Relaxed surfaces of Zr4ZnN6 (C2/m)

Miller indices refer to the conventional cell with roughly a = 5.5 Å, b = 9.9 Å, c = 5.4 Å, beta = 107.0°. A slab's termination, or an adsorbate's site, needn't be the most stable one. Unless it was free, the lattice is the bulk crystal's, which may come from another functional.

A (10-1) slab (30 N, 5 Zn and 20 Zr atoms), relaxed in PBEsol with the first 11 atoms held:
55
Lattice="6.5328 0 0 0 10.1561 0 0 0 23.888" pbc="T T F"
N 1.635 0 11.756
Zr 3.261 1.641 11.944
Zr 6.527 1.622 11.944
N 4.911 3.036 11.938
Zn 6.527 5.078 11.944
N 4.911 7.12 11.938
Zr 3.261 8.515 11.944
Zr 6.527 8.534 11.944
N 1.611 3.036 11.95
N 1.611 7.12 11.95
N 4.887 0 12.132
Zn 1.759 5.078 7.418
N 4.884 0 7.567
N 1.641 3.141 7.628
N 1.641 7.015 7.628
N 1.623 0 7.822
Zr 3.325 1.642 7.798
Zr 6.494 1.662 7.812
N 4.893 2.93 7.757
N 4.893 7.226 7.757
Zr 3.325 8.514 7.798
Zr 6.494 8.494 7.812
Zn 1.599 0 9.792
N 0.038 2.009 9.806
N 3.232 2.015 9.812
Zr 4.867 3.486 9.771
N 3.247 5.078 9.757
Zr 4.867 6.67 9.771
N 0.038 8.147 9.806
N 3.232 8.141 9.812
Zr 1.661 3.501 9.852
Zr 1.661 6.656 9.852
N 6.517 5.078 9.992
N 0.005 5.078 13.897
Zr 4.861 3.501 14.036
Zr 4.861 6.656 14.036
Zn 4.922 0 14.096
N 3.289 2.015 14.076
N 6.483 2.009 14.083
Zr 1.655 3.486 14.117
N 3.275 5.078 14.131
Zr 1.655 6.67 14.117
N 3.289 8.141 14.076
N 6.483 8.147 14.083
N 4.899 0 16.066
Zr 3.197 1.642 16.09
Zr 0.027 1.662 16.076
N 1.629 2.93 16.131
N 1.629 7.226 16.131
Zr 0.027 8.494 16.076
Zr 3.197 8.514 16.09
N 1.638 0 16.321
N 4.88 3.141 16.26
N 4.88 7.015 16.26
Zn 4.763 5.078 16.47
